Relaxed structures from a DFT study of a free-standing (110) film of 6 cation layers cut from tetragonal (P42/nmc) ZrO2; indexed on a 3.6 × 3.6 × 5.2 Å cell, with 1 × (O added as a peroxide) on each face per 26 Å² cell

They can include metastable forms, forms that only their symmetry keeps from distorting, and reference structures, such as a clean host or a free molecule. Many lattices were held, and may come from another functional. Learned potentials proposed many of the starting structures, and made any amorphous part.

A film (26 O and 12 Zr atoms), relaxed in r2SCAN+rVV10:
38
Lattice="5.0837 0 0 0 5.2038 0 0 0 28.9" pbc="T T F"
O 0.718 0.826 6.988
O 1.778 1.874 7.015
O 3.786 3.9 7.106
Zr 2.518 5.188 7.961
Zr 5.037 2.602 8.122
O 3.781 1.137 9.065
O 1.275 3.995 9.051
O 1.18 1.408 9.552
O 3.906 3.684 9.623
Zr 2.511 2.538 10.597
Zr 5.081 5.173 10.622
O 3.869 1.503 11.746
O 1.238 3.673 11.747
O 1.275 1.035 12.006
O 3.855 4.165 12.053
Zr 5.078 2.59 13.129
Zr 2.54 5.185 13.217
O 3.804 1.041 14.449
O 1.263 1.588 14.45
O 3.804 3.565 14.45
O 1.263 4.126 14.45
Zr 5.069 5.185 15.682
Zr 2.53 2.59 15.771
O 3.754 4.165 16.847
O 1.251 1.034 16.894
O 3.74 1.503 17.152
O 1.287 3.673 17.151
Zr 0.014 2.538 18.302
Zr 2.528 5.173 18.278
O 1.343 1.407 19.348
O 3.699 3.68 19.275
O 3.826 1.135 19.834
O 1.247 3.994 19.848
Zr 2.57 2.601 20.777
Zr 0.006 5.188 20.938
O 3.821 3.899 21.793
O 1.805 0.825 21.912
O 0.746 1.872 21.885

A film (26 O and 12 Zr atoms), relaxed in r2SCAN+rVV10:
38
Lattice="5.0837 0 0 0 5.2038 0 0 0 29" pbc="T T F"
O 4.336 0.763 6.994
O 3.282 1.817 6.993
O 1.267 3.892 7.083
Zr 0.012 2.604 8.01
Zr 2.522 5.18 8.01
O 1.268 1.29 8.971
O 3.809 3.892 8.955
O 3.81 1.291 9.603
O 1.267 3.892 9.626
Zr 2.546 2.585 10.596
Zr 5.077 5.202 10.596
O 1.268 1.294 11.599
O 3.81 3.896 11.59
O 3.81 1.296 12.191
O 1.268 3.898 12.205
Zr 5.081 2.597 13.199
Zr 2.536 5.199 13.2
O 1.27 1.299 14.209
O 3.812 3.9 14.2
O 3.815 1.302 14.79
O 1.274 3.904 14.797
Zr 0.006 0.009 15.798
Zr 2.552 2.611 15.798
O 1.286 1.3 16.808
O 3.829 3.901 16.792
O 3.83 1.299 17.399
O 1.289 3.901 17.407
Zr 2.548 0.012 18.402
Zr 0.018 2.598 18.401
O 1.284 1.305 19.396
O 3.824 3.905 19.371
O 3.825 1.304 20.026
O 1.283 3.907 20.043
Zr 2.571 2.618 20.987
Zr 5.081 5.196 20.989
O 3.825 3.907 21.914
O 1.811 0.778 22.007
O 0.757 1.832 22.007
